Relaxed structures from a DFT study of Sb on Ga's site in GaN (P63mc)

They can include metastable forms and reference structures, such as a clean host or a free molecule. Learned potentials proposed many of the starting structures, and made any amorphous part.

A periodic cell (Ga77N78Sb), relaxed in HSE06:
156
Lattice="11.1438 -2.7574 5.1846 -1.592 -8.2721 10.3692 6.3679 -5.5148 -10.3692" pbc="T T T"
N 7.953 -6.436 -8.413
Ga 6.354 -7.367 -7.806
N 6.348 -7.364 -5.852
N 9.551 -7.351 -5.85
N 12.749 -7.356 -5.846
N 4.775 -4.595 -5.821
Ga 7.937 -6.427 -5.28
Ga 11.16 -6.421 -5.276
Ga 6.362 -9.194 -5.201
Ga 4.767 -6.436 -5.195
N 9.551 -9.253 -3.34
N 7.903 -6.403 -3.34
N 11.199 -6.403 -3.335
N 6.373 -9.187 -3.239
N 12.723 -9.184 -3.224
N 15.909 -9.184 -3.221
N 4.77 -6.433 -3.237
N 3.207 -3.677 -3.224
N 6.371 -3.671 -3.232
Ga 4.777 -10.108 -2.593
Ga 7.947 -10.128 -2.595
Ga 11.153 -10.131 -2.587
Ga 14.322 -10.116 -2.597
Ga 6.341 -7.354 -2.594
Ga 12.762 -7.352 -2.587
Ga 15.924 -7.35 -2.589
Ga 4.785 -4.596 -2.59
Ga 7.95 -4.575 -2.589
Sb 9.55 -7.353 -2.497
N 6.371 -12.86 -0.639
N 4.788 -10.102 -0.638
N 7.974 -10.098 -0.643
N 11.13 -10.102 -0.636
N 14.314 -10.107 -0.639
N 3.191 -7.358 -0.639
N 6.383 -7.345 -0.642
N 12.725 -7.343 -0.635
N 4.784 -4.599 -0.636
N 7.963 -4.612 -0.639
N 11.147 -4.612 -0.633
N 3.185 -1.837 -0.634
Ga 4.778 -11.941 -0.004
Ga 7.96 -11.943 -0.003
Ga 11.151 -11.949 0
Ga 14.327 -11.948 -0.004
Ga 3.189 -9.192 0.001
Ga 6.38 -9.183 0.01
Ga 12.724 -9.185 0.011
Ga 4.777 -6.439 0.002
Ga 14.329 -6.434 0.009
Ga 3.192 -3.677 0.007
Ga 6.373 -3.676 0
Ga 9.554 -3.69 0.011
Ga 1.595 -0.913 0.005
Ga 9.552 -9.238 0.131
Ga 7.92 -6.411 0.13
Ga 11.186 -6.411 0.134
N 9.553 -7.353 0.203
N 9.553 -14.696 1.948
N 7.946 -11.958 1.946
N 4.77 -11.945 1.95
N 6.363 -3.659 1.947
N 11.164 -11.964 1.951
N 14.333 -11.949 1.952
N 3.182 -9.193 1.957
N 6.369 -9.19 1.966
N 12.733 -9.189 1.965
N 1.588 -6.441 1.963
N 4.754 -6.442 1.953
N 3.186 -3.679 1.958
N 9.554 -3.679 1.966
N 9.551 -9.313 2.072
N 7.854 -6.374 2.072
N 11.249 -6.375 2.075
Ga 9.551 -7.354 2.396
Ga 6.361 -12.865 2.575
Ga 9.553 -12.851 2.571
Ga 12.746 -12.877 2.59
Ga 4.775 -10.108 2.594
Ga 7.939 -10.137 2.64
Ga 11.164 -10.14 2.638
Ga 14.323 -10.112 2.592
Ga 3.174 -7.355 2.598
Ga 6.332 -7.356 2.641
Ga 12.773 -7.355 2.641
Ga 1.577 -4.597 2.562
Ga 4.786 -4.603 2.574
Ga 7.946 -4.564 2.639
Ga 11.16 -4.564 2.639
Ga 3.185 -1.836 2.562
Ga 6.374 -1.831 2.571
N 14.332 -15.617 4.545
N 6.365 -12.855 4.525
N 12.741 -12.869 4.547
N 9.553 -12.849 4.524
N 9.549 -7.355 4.488
N 1.575 -4.602 4.517
N 4.79 -4.604 4.526
N 1.59 -10.111 4.553
N 4.768 -10.111 4.55
N 7.941 -10.121 4.584
N 11.161 -10.12 4.581
N 3.179 -7.353 4.553
N 6.35 -7.364 4.585
N 12.755 -7.364 4.583
N 7.959 -4.575 4.582
N 11.143 -4.574 4.582
Ga 11.124 -6.446 5.143
Ga 3.182 -3.697 5.088
Ga 12.74 -14.705 5.18
Ga 7.959 -11.954 5.188
Ga 11.149 -11.952 5.191
Ga 4.773 -11.947 5.182
Ga 3.181 -9.191 5.189
Ga 6.358 -9.197 5.206
Ga 9.551 -9.173 5.153
Ga 12.746 -9.2 5.201
Ga 1.585 -6.435 5.175
Ga 4.77 -6.435 5.194
Ga 7.976 -6.444 5.153
Ga 6.363 -3.671 5.187
Ga 9.55 -3.664 5.2
N 12.741 -14.704 7.138
N 7.963 -11.963 7.145
N 11.149 -11.95 7.146
N 3.183 -9.189 7.143
N 9.546 -9.194 7.127
N 1.593 -6.433 7.133
N 4.774 -6.438 7.146
N 7.957 -6.433 7.127
N 11.133 -6.441 7.114
N 6.365 -9.198 7.156
Ga 12.74 -12.867 7.784
Ga 9.567 -12.849 7.786
Ga 1.591 -10.11 7.779
Ga 4.772 -10.106 7.783
Ga 7.964 -10.112 7.774
Ga 11.135 -10.105 7.771
Ga 3.182 -7.354 7.779
Ga 6.375 -7.356 7.771
Ga 9.546 -7.356 7.762
Ga 0.002 -7.345 7.776
N 4.777 -10.11 9.733
N 7.963 -10.123 9.73
N 11.138 -10.113 9.728
N 6.371 -7.353 9.726
N 9.547 -7.355 9.724
N 3.185 -7.348 9.731
Ga 11.143 -11.946 10.375
Ga 3.186 -9.188 10.364
Ga 6.374 -9.193 10.362
Ga 9.548 -9.192 10.366
N 11.154 -11.93 12.328
N 6.379 -9.193 12.315
N 9.555 -9.186 12.322
Ga 7.965 -10.111 12.959

A periodic cell (Ga77N78Sb, charge +1, net moment 1 μB), relaxed in HSE06:
156
Lattice="11.1438 -2.7574 5.1846 -1.592 -8.2721 10.3692 6.3679 -5.5148 -10.3692" pbc="T T T"
N 7.959 -6.431 -8.409
Ga 6.36 -7.357 -7.796
N 6.35 -7.358 -5.842
N 9.544 -7.357 -5.811
N 12.74 -7.356 -5.825
N 4.779 -4.593 -5.825
Ga 7.926 -6.41 -5.271
Ga 6.365 -9.193 -5.197
Ga 4.767 -6.431 -5.191
Ga 11.154 -6.429 -5.239
N 9.577 -9.34 -3.31
N 7.841 -6.336 -3.312
N 6.373 -9.186 -3.237
N 12.737 -9.194 -3.229
N 15.916 -9.186 -3.231
N 4.75 -6.427 -3.235
N 11.173 -6.42 -3.247
N 3.18 -3.674 -3.227
N 6.346 -3.649 -3.235
Ga 7.929 -10.156 -2.592
Ga 11.193 -10.173 -2.586
Ga 4.771 -10.112 -2.596
Ga 14.338 -10.117 -2.592
Ga 6.31 -7.353 -2.593
Sb 9.488 -7.389 -2.575
Ga 12.781 -7.369 -2.577
Ga 15.929 -7.35 -2.594
Ga 4.768 -4.589 -2.591
Ga 7.931 -4.521 -2.587
N 6.368 -12.866 -0.637
N 4.782 -10.105 -0.643
N 7.968 -10.105 -0.643
N 11.144 -10.112 -0.638
N 14.322 -10.11 -0.639
N 3.185 -7.355 -0.64
N 12.741 -7.351 -0.632
N 6.376 -7.347 -0.643
N 4.779 -4.595 -0.637
N 7.962 -4.594 -0.639
N 11.148 -4.595 -0.631
N 3.185 -1.837 -0.633
N 9.578 -7.339 -0.469
Ga 7.96 -11.953 -0.002
Ga 11.149 -11.959 0.004
Ga 4.776 -11.944 -0.006
Ga 14.328 -11.949 -0.001
Ga 3.186 -9.191 -0.001
Ga 6.37 -9.189 0.002
Ga 12.737 -9.193 0.01
Ga 4.77 -6.433 -0.001
Ga 14.34 -6.429 0.006
Ga 3.186 -3.675 0.003
Ga 6.364 -3.667 0
Ga 1.594 -0.917 0.003
Ga 9.557 -9.236 0.056
Ga 7.925 -6.406 0.055
Ga 11.2 -6.402 0.066
N 4.774 -11.942 1.946
N 7.963 -11.943 1.948
N 4.778 -6.44 1.949
N 6.374 -3.675 1.95
N 9.552 -14.705 1.96
N 11.147 -11.949 1.956
N 14.327 -11.948 1.953
N 3.184 -9.191 1.952
N 6.371 -9.19 1.953
N 9.551 -9.201 1.985
N 12.726 -9.189 1.959
N 1.594 -6.439 1.953
N 7.952 -6.428 1.984
N 11.156 -6.426 1.995
N 3.187 -3.679 1.96
N 9.553 -3.677 1.961
Ga 6.367 -12.854 2.573
Ga 9.552 -12.862 2.585
Ga 12.738 -12.87 2.592
Ga 4.776 -10.106 2.59
Ga 7.953 -10.113 2.606
Ga 11.147 -10.116 2.609
Ga 14.312 -10.112 2.593
Ga 3.185 -7.354 2.591
Ga 6.362 -7.358 2.605
Ga 9.554 -7.352 2.6
Ga 12.745 -7.356 2.612
Ga 1.586 -4.601 2.574
Ga 4.787 -4.603 2.575
Ga 7.961 -4.586 2.607
Ga 11.145 -4.586 2.613
Ga 3.184 -1.838 2.58
Ga 6.373 -1.839 2.584
N 14.329 -15.622 4.545
N 9.552 -12.863 4.544
N 12.737 -12.868 4.547
N 6.367 -12.845 4.524
N 1.593 -10.109 4.548
N 4.775 -10.104 4.543
N 3.185 -7.351 4.545
N 9.553 -7.354 4.55
N 1.579 -4.605 4.528
N 4.795 -4.609 4.526
N 7.96 -10.11 4.554
N 11.146 -10.113 4.556
N 6.371 -7.358 4.552
N 12.741 -7.355 4.559
N 7.963 -4.593 4.556
N 11.145 -4.59 4.56
Ga 3.188 -3.717 5.099
Ga 12.741 -14.704 5.181
Ga 4.772 -11.937 5.178
Ga 7.96 -11.945 5.181
Ga 11.149 -11.949 5.185
Ga 3.184 -9.188 5.184
Ga 6.368 -9.194 5.189
Ga 9.553 -9.19 5.187
Ga 12.738 -9.195 5.188
Ga 1.59 -6.441 5.178
Ga 4.78 -6.445 5.181
Ga 7.962 -6.436 5.186
Ga 11.144 -6.434 5.182
Ga 6.372 -3.68 5.181
Ga 9.552 -3.671 5.187
N 12.739 -14.704 7.137
N 7.961 -11.949 7.14
N 11.148 -11.949 7.14
N 3.175 -9.188 7.137
N 6.371 -9.201 7.141
N 9.554 -9.193 7.141
N 1.583 -6.454 7.134
N 4.789 -6.467 7.136
N 7.962 -6.436 7.14
N 11.141 -6.436 7.132
Ga 12.742 -12.865 7.78
Ga 9.562 -12.825 7.793
Ga 1.589 -10.109 7.781
Ga 4.765 -10.091 7.779
Ga 7.965 -10.103 7.78
Ga 11.147 -10.106 7.777
Ga -0.009 -7.363 7.779
Ga 3.182 -7.359 7.777
Ga 6.382 -7.37 7.779
Ga 9.554 -7.354 7.776
N 4.776 -10.105 9.733
N 7.962 -10.114 9.733
N 11.142 -10.111 9.729
N 3.186 -7.351 9.731
N 6.372 -7.355 9.732
N 9.551 -7.354 9.731
Ga 7.962 -11.945 10.38
Ga 11.152 -11.941 10.375
Ga 3.183 -9.19 10.371
Ga 6.371 -9.192 10.37
Ga 9.552 -9.191 10.369
N 11.141 -11.953 12.326
N 6.369 -9.191 12.323
N 9.552 -9.191 12.323
Ga 7.96 -10.108 12.961

A periodic cell (Ga77N78Sb, charge +2), relaxed in HSE06:
156
Lattice="11.1438 -2.7574 5.1846 -1.592 -8.2721 10.3692 6.3679 -5.5148 -10.3692" pbc="T T T"
N 7.961 -6.435 -8.413
Ga 6.366 -7.354 -7.777
N 6.369 -7.356 -5.823
N 9.555 -7.356 -5.821
N 12.737 -7.355 -5.817
N 4.776 -4.596 -5.812
Ga 6.368 -9.193 -5.185
Ga 9.546 -9.191 -5.177
Ga 4.776 -6.442 -5.197
Ga 7.959 -6.442 -5.195
Ga 11.14 -6.432 -5.177
N 6.366 -9.193 -3.231
N 9.552 -9.194 -3.229
N 12.736 -9.192 -3.23
N 15.92 -9.19 -3.226
N 4.774 -6.443 -3.233
N 7.961 -6.444 -3.232
N 11.145 -6.435 -3.229
N 3.174 -3.673 -3.232
N 6.368 -3.676 -3.208
Ga 4.753 -4.609 -2.676
Ga 7.983 -4.609 -2.676
Ga 4.776 -10.111 -2.592
Ga 7.958 -10.111 -2.594
Ga 11.145 -10.11 -2.592
Ga 14.328 -10.109 -2.592
Ga 6.367 -7.363 -2.601
Ga 9.56 -7.361 -2.599
Ga 12.738 -7.355 -2.592
Ga 15.92 -7.353 -2.589
N 4.744 -4.613 -0.654
N 7.991 -4.613 -0.654
N 6.368 -12.865 -0.638
N 4.774 -10.11 -0.638
N 7.961 -10.106 -0.639
N 11.147 -10.11 -0.64
N 14.327 -10.109 -0.639
N 3.175 -7.357 -0.643
N 6.367 -7.351 -0.639
N 9.56 -7.355 -0.643
N 12.735 -7.354 -0.639
N 11.151 -4.6 -0.643
N 3.184 -1.838 -0.639
Ga 4.776 -11.947 0.006
Ga 7.952 -11.939 0.001
Ga 11.145 -11.939 0.004
Ga 14.335 -11.94 -0.002
Ga 6.366 -9.207 0.002
Ga 9.558 -9.202 -0.001
Ga 12.737 -9.191 -0.002
Ga 4.758 -6.509 0.016
Ga 7.975 -6.508 0.016
Ga 11.152 -6.439 0.002
Ga 14.321 -6.431 -0.013
Ga 3.11 -3.653 0.016
Sb 6.367 -3.676 -0.017
Ga 1.577 -0.908 0.004
N 9.551 -14.708 1.953
N 11.144 -11.951 1.954
N 14.327 -11.952 1.951
N 4.776 -11.949 1.96
N 7.958 -11.949 1.954
N 3.185 -9.192 1.955
N 6.367 -9.189 1.955
N 9.551 -9.192 1.951
N 12.734 -9.193 1.953
N 1.592 -6.433 1.953
N 4.776 -6.434 1.953
N 7.957 -6.434 1.953
N 11.139 -6.432 1.954
N 3.183 -3.676 1.953
N 6.367 -3.677 1.974
N 9.551 -3.675 1.954
Ga 6.367 -12.867 2.594
Ga 9.549 -12.853 2.597
Ga 12.738 -12.855 2.598
Ga 4.775 -10.111 2.594
Ga 7.96 -10.11 2.59
Ga 11.142 -10.111 2.592
Ga 14.318 -10.118 2.584
Ga 3.171 -7.362 2.597
Ga 6.367 -7.362 2.603
Ga 9.56 -7.364 2.597
Ga 12.726 -7.359 2.584
Ga 1.576 -4.601 2.598
Ga 4.72 -4.628 2.63
Ga 8.015 -4.627 2.631
Ga 11.156 -4.599 2.598
Ga 3.176 -1.834 2.604
Ga 6.368 -1.775 2.631
N 9.555 -12.871 4.546
N 12.734 -12.872 4.547
N 1.593 -10.109 4.545
N 7.962 -10.109 4.544
N 11.142 -10.112 4.545
N 9.548 -7.353 4.545
N 12.727 -7.358 4.541
N 3.185 -7.349 4.546
N 6.368 -7.349 4.548
N 1.593 -4.595 4.546
N 11.142 -4.596 4.547
N 14.328 -15.625 4.551
N 6.37 -12.869 4.556
N 4.777 -10.108 4.555
N 4.778 -4.595 4.551
N 7.96 -4.594 4.552
Ga 12.741 -14.705 5.196
Ga 14.323 -11.961 5.186
Ga 4.777 -11.948 5.165
Ga 7.968 -11.945 5.173
Ga 11.144 -11.949 5.185
Ga 3.179 -9.186 5.173
Ga 6.376 -9.188 5.174
Ga 9.553 -9.193 5.184
Ga 12.725 -9.198 5.187
Ga 1.591 -6.432 5.185
Ga 4.775 -6.44 5.191
Ga 7.96 -6.439 5.193
Ga 11.13 -6.434 5.186
Ga 6.368 -3.677 5.197
Ga 9.556 -3.672 5.197
N 12.736 -14.708 7.144
N 7.969 -11.946 7.137
N 11.146 -11.948 7.137
N 3.177 -9.185 7.137
N 6.375 -9.185 7.137
N 9.553 -9.19 7.138
N 1.589 -6.432 7.138
N 4.775 -6.433 7.14
N 7.961 -6.432 7.14
N 11.143 -6.434 7.136
Ga 4.776 -10.083 7.694
Ga 9.564 -12.871 7.769
Ga 12.736 -12.868 7.774
Ga 1.586 -10.106 7.769
Ga 7.968 -10.106 7.768
Ga 11.143 -10.111 7.775
Ga 9.552 -7.352 7.776
Ga 0 -7.35 7.777
Ga 3.18 -7.34 7.77
Ga 6.37 -7.341 7.771
N 4.776 -10.074 9.716
N 7.959 -10.111 9.73
N 11.144 -10.111 9.729
N 9.551 -7.352 9.73
N 3.185 -7.343 9.727
N 6.366 -7.345 9.727
Ga 8.032 -11.925 10.386
Ga 11.155 -11.945 10.367
Ga 9.567 -9.182 10.37
Ga 3.127 -9.139 10.386
Ga 6.425 -9.14 10.386
N 11.142 -11.947 12.322
N 6.369 -9.194 12.323
N 9.549 -9.193 12.322
Ga 7.969 -10.105 12.976

A periodic cell (Ga77N78Sb, charge +2), relaxed in HSE06:
156
Lattice="11.1438 -2.7574 5.1846 -1.592 -8.2721 10.3692 6.3679 -5.5148 -10.3692" pbc="T T T"
N 7.958 -6.433 -8.404
Ga 6.36 -7.358 -7.79
N 6.357 -7.357 -5.825
N 9.551 -7.354 -5.8
N 12.744 -7.357 -5.825
N 4.774 -4.596 -5.825
Ga 7.935 -6.422 -5.268
Ga 11.167 -6.422 -5.268
Ga 6.358 -9.197 -5.194
Ga 4.764 -6.431 -5.192
N 6.367 -9.192 -3.233
N 9.549 -9.229 -3.246
N 12.732 -9.192 -3.231
N 15.916 -9.189 -3.231
N 4.766 -6.429 -3.235
N 7.927 -6.418 -3.246
N 11.173 -6.418 -3.246
N 3.179 -3.677 -3.229
N 6.356 -3.676 -3.234
Ga 7.901 -10.163 -2.577
Ga 11.198 -10.164 -2.576
Ga 4.759 -10.12 -2.593
Ga 14.339 -10.121 -2.593
Ga 6.293 -7.378 -2.576
Sb 9.55 -7.354 -2.609
Ga 12.808 -7.377 -2.576
Ga 15.931 -7.353 -2.596
Ga 4.764 -4.592 -2.585
Ga 7.942 -4.522 -2.576
N 6.367 -12.87 -0.637
N 4.777 -10.11 -0.641
N 7.957 -10.11 -0.64
N 11.143 -10.11 -0.639
N 14.322 -10.111 -0.641
N 3.182 -7.354 -0.64
N 6.367 -7.355 -0.64
N 9.551 -7.354 -0.618
N 12.734 -7.355 -0.639
N 4.775 -4.597 -0.634
N 7.961 -4.596 -0.639
N 11.141 -4.597 -0.638
N 3.183 -1.839 -0.631
Ga 7.955 -11.964 0.004
Ga 11.148 -11.964 0.005
Ga 14.326 -11.952 -0.002
Ga 4.775 -11.949 -0.003
Ga 9.55 -9.256 0.038
Ga 3.184 -9.192 -0.001
Ga 6.357 -9.198 0.012
Ga 12.741 -9.196 0.012
Ga 4.76 -6.432 0.006
Ga 7.903 -6.403 0.039
Ga 11.197 -6.403 0.04
Ga 14.338 -6.428 0.007
Ga 3.181 -3.676 0.004
Ga 6.357 -3.668 0.005
Ga 1.59 -0.921 0.003
N 9.553 -14.706 1.964
N 4.776 -11.945 1.951
N 7.96 -11.945 1.954
N 11.145 -11.945 1.953
N 14.326 -11.947 1.951
N 3.185 -9.191 1.952
N 6.368 -9.191 1.956
N 9.55 -9.19 1.959
N 12.731 -9.189 1.956
N 1.593 -6.436 1.953
N 4.778 -6.438 1.954
N 7.96 -6.436 1.959
N 11.14 -6.436 1.961
N 3.184 -3.679 1.965
N 6.371 -3.68 1.955
N 9.552 -3.679 1.958
Ga 6.366 -12.859 2.581
Ga 9.553 -12.86 2.582
Ga 12.736 -12.869 2.59
Ga 4.773 -10.109 2.592
Ga 7.953 -10.111 2.601
Ga 11.147 -10.112 2.601
Ga 14.314 -10.114 2.594
Ga 3.184 -7.355 2.591
Ga 6.363 -7.359 2.601
Ga 9.551 -7.354 2.605
Ga 12.738 -7.355 2.605
Ga 1.584 -4.601 2.58
Ga 4.782 -4.602 2.582
Ga 7.962 -4.592 2.601
Ga 11.142 -4.591 2.605
Ga 3.184 -1.838 2.574
Ga 6.377 -1.84 2.581
N 14.33 -15.626 4.545
N 6.366 -12.859 4.545
N 9.553 -12.86 4.545
N 12.737 -12.868 4.544
N 1.59 -10.112 4.546
N 4.774 -10.109 4.546
N 7.96 -10.11 4.549
N 11.143 -10.108 4.548
N 3.183 -7.355 4.545
N 6.369 -7.356 4.548
N 9.551 -7.354 4.548
N 1.584 -4.602 4.545
N 4.782 -4.603 4.546
N 7.96 -4.598 4.55
N 12.735 -7.353 4.552
N 11.143 -4.597 4.552
Ga 3.183 -3.705 5.101
Ga 12.747 -14.702 5.176
Ga 4.767 -11.94 5.178
Ga 7.96 -11.942 5.177
Ga 11.153 -11.942 5.177
Ga 3.183 -9.192 5.184
Ga 6.366 -9.193 5.184
Ga 9.552 -9.191 5.187
Ga 12.735 -9.192 5.185
Ga 1.589 -6.446 5.177
Ga 4.776 -6.448 5.178
Ga 7.96 -6.437 5.186
Ga 11.142 -6.435 5.186
Ga 6.374 -3.682 5.177
Ga 9.552 -3.676 5.184
N 12.741 -14.701 7.133
N 7.958 -11.953 7.138
N 11.151 -11.948 7.134
N 3.178 -9.194 7.139
N 6.364 -9.198 7.138
N 9.551 -9.194 7.139
N 1.591 -6.445 7.135
N 4.771 -6.445 7.135
N 7.956 -6.438 7.139
N 11.139 -6.437 7.14
Ga 12.745 -12.862 7.78
Ga 9.568 -12.795 7.794
Ga 1.589 -10.112 7.784
Ga 4.767 -10.102 7.779
Ga 7.959 -10.097 7.778
Ga 11.148 -10.101 7.775
Ga -0.01 -7.365 7.779
Ga 3.181 -7.365 7.782
Ga 6.373 -7.365 7.777
Ga 9.549 -7.356 7.776
N 4.775 -10.11 9.732
N 7.959 -10.114 9.729
N 11.141 -10.113 9.729
N 3.184 -7.353 9.734
N 6.368 -7.355 9.728
N 9.549 -7.355 9.73
Ga 7.959 -11.94 10.383
Ga 11.153 -11.942 10.376
Ga 3.182 -9.193 10.372
Ga 6.369 -9.192 10.369
Ga 9.55 -9.193 10.368
N 11.141 -11.955 12.325
N 6.37 -9.191 12.321
N 9.553 -9.194 12.322
Ga 7.96 -10.11 12.962

A periodic cell (Ga77N78Sb, charge +1, net moment 1 μB), relaxed in HSE06:
156
Lattice="11.1438 -2.7574 5.1846 -1.592 -8.2721 10.3692 6.3679 -5.5148 -10.3692" pbc="T T T"
N 7.959 -6.433 -8.404
Ga 6.36 -7.358 -7.789
N 6.352 -7.36 -5.834
N 9.552 -7.352 -5.806
N 12.75 -7.359 -5.832
N 4.778 -4.595 -5.819
Ga 7.93 -6.418 -5.257
Ga 11.172 -6.418 -5.254
Ga 6.362 -9.194 -5.19
Ga 4.766 -6.433 -5.186
N 9.552 -9.302 -3.284
N 7.856 -6.376 -3.288
N 11.241 -6.381 -3.283
N 6.366 -9.191 -3.229
N 12.734 -9.191 -3.225
N 15.917 -9.188 -3.226
N 4.751 -6.43 -3.23
N 3.18 -3.676 -3.223
N 6.352 -3.66 -3.228
Ga 7.92 -10.156 -2.582
Ga 11.181 -10.159 -2.58
Ga 4.766 -10.116 -2.59
Ga 14.335 -10.116 -2.588
Ga 6.304 -7.362 -2.582
Sb 9.548 -7.352 -2.575
Ga 12.798 -7.362 -2.579
Ga 15.936 -7.352 -2.589
Ga 4.768 -4.592 -2.586
Ga 7.937 -4.539 -2.581
N 6.368 -12.869 -0.634
N 4.779 -10.108 -0.637
N 7.962 -10.109 -0.635
N 11.141 -10.112 -0.632
N 14.32 -10.11 -0.635
N 3.182 -7.355 -0.635
N 6.369 -7.351 -0.634
N 12.736 -7.35 -0.631
N 4.776 -4.596 -0.632
N 7.96 -4.599 -0.634
N 11.146 -4.599 -0.631
N 3.184 -1.838 -0.629
N 9.554 -7.354 -0.457
Ga 7.957 -11.956 0.003
Ga 11.149 -11.959 0.006
Ga 4.777 -11.947 0
Ga 14.327 -11.95 0.003
Ga 3.185 -9.192 0.004
Ga 6.365 -9.192 0.011
Ga 12.735 -9.192 0.012
Ga 4.766 -6.434 0.006
Ga 14.337 -6.43 0.01
Ga 3.185 -3.675 0.008
Ga 6.363 -3.67 0.004
Ga 9.553 -3.676 0.013
Ga 1.593 -0.919 0.008
Ga 9.551 -9.243 0.064
Ga 7.916 -6.41 0.064
Ga 11.188 -6.41 0.067
N 9.554 -14.704 1.963
N 4.781 -11.944 1.953
N 7.961 -11.945 1.953
N 11.149 -11.947 1.957
N 14.326 -11.948 1.957
N 3.188 -9.189 1.957
N 6.37 -9.19 1.961
N 9.549 -9.205 1.993
N 12.726 -9.188 1.962
N 1.597 -6.433 1.959
N 4.777 -6.438 1.957
N 7.948 -6.428 1.993
N 11.153 -6.429 1.995
N 3.187 -3.676 1.965
N 6.372 -3.678 1.954
N 9.552 -3.68 1.963
Ga 6.37 -12.859 2.582
Ga 9.554 -12.858 2.583
Ga 12.737 -12.871 2.595
Ga 4.776 -10.108 2.596
Ga 7.951 -10.115 2.613
Ga 11.148 -10.116 2.613
Ga 14.311 -10.113 2.598
Ga 3.185 -7.353 2.597
Ga 6.359 -7.358 2.613
Ga 9.55 -7.355 2.604
Ga 12.743 -7.356 2.615
Ga 1.587 -4.597 2.582
Ga 4.785 -4.601 2.584
Ga 7.96 -4.587 2.613
Ga 11.143 -4.589 2.616
Ga 3.186 -1.837 2.585
Ga 6.377 -1.84 2.582
N 14.332 -15.624 4.548
N 6.367 -12.852 4.537
N 9.555 -12.853 4.538
N 12.738 -12.868 4.55
N 1.58 -4.602 4.537
N 4.789 -4.604 4.538
N 1.592 -10.11 4.551
N 4.774 -10.107 4.55
N 7.958 -10.111 4.562
N 11.147 -10.109 4.56
N 3.183 -7.352 4.551
N 6.368 -7.357 4.561
N 9.551 -7.354 4.555
N 12.74 -7.354 4.563
N 7.962 -4.594 4.561
N 11.144 -4.593 4.563
Ga 3.184 -3.707 5.114
Ga 12.746 -14.704 5.183
Ga 4.772 -11.941 5.185
Ga 7.961 -11.947 5.185
Ga 11.152 -11.945 5.188
Ga 3.184 -9.19 5.189
Ga 6.366 -9.194 5.195
Ga 9.552 -9.191 5.192
Ga 12.738 -9.192 5.193
Ga 1.589 -6.44 5.184
Ga 4.777 -6.442 5.188
Ga 7.961 -6.436 5.191
Ga 11.142 -6.436 5.187
Ga 6.371 -3.678 5.185
Ga 9.552 -3.672 5.192
N 12.758 -14.701 7.14
N 7.962 -11.954 7.144
N 11.159 -11.935 7.142
N 3.177 -9.19 7.143
N 6.368 -9.199 7.147
N 9.552 -9.193 7.145
N 1.583 -6.453 7.14
N 4.782 -6.455 7.143
N 7.96 -6.436 7.145
N 11.14 -6.437 7.139
Ga 12.746 -12.863 7.783
Ga 9.576 -12.813 7.791
Ga 1.589 -10.111 7.785
Ga 4.767 -10.097 7.784
Ga 7.962 -10.105 7.783
Ga 11.15 -10.098 7.782
Ga -0.009 -7.365 7.782
Ga 3.181 -7.36 7.783
Ga 6.377 -7.366 7.782
Ga 9.551 -7.354 7.781
N 4.776 -10.108 9.737
N 7.961 -10.117 9.735
N 11.142 -10.111 9.735
N 3.185 -7.352 9.736
N 6.371 -7.356 9.734
N 9.549 -7.355 9.735
Ga 11.15 -11.944 10.379
Ga 3.183 -9.191 10.374
Ga 6.371 -9.193 10.372
Ga 9.551 -9.193 10.373
N 11.14 -11.955 12.33
N 6.372 -9.191 12.323
N 9.551 -9.193 12.327
Ga 7.96 -10.111 12.965
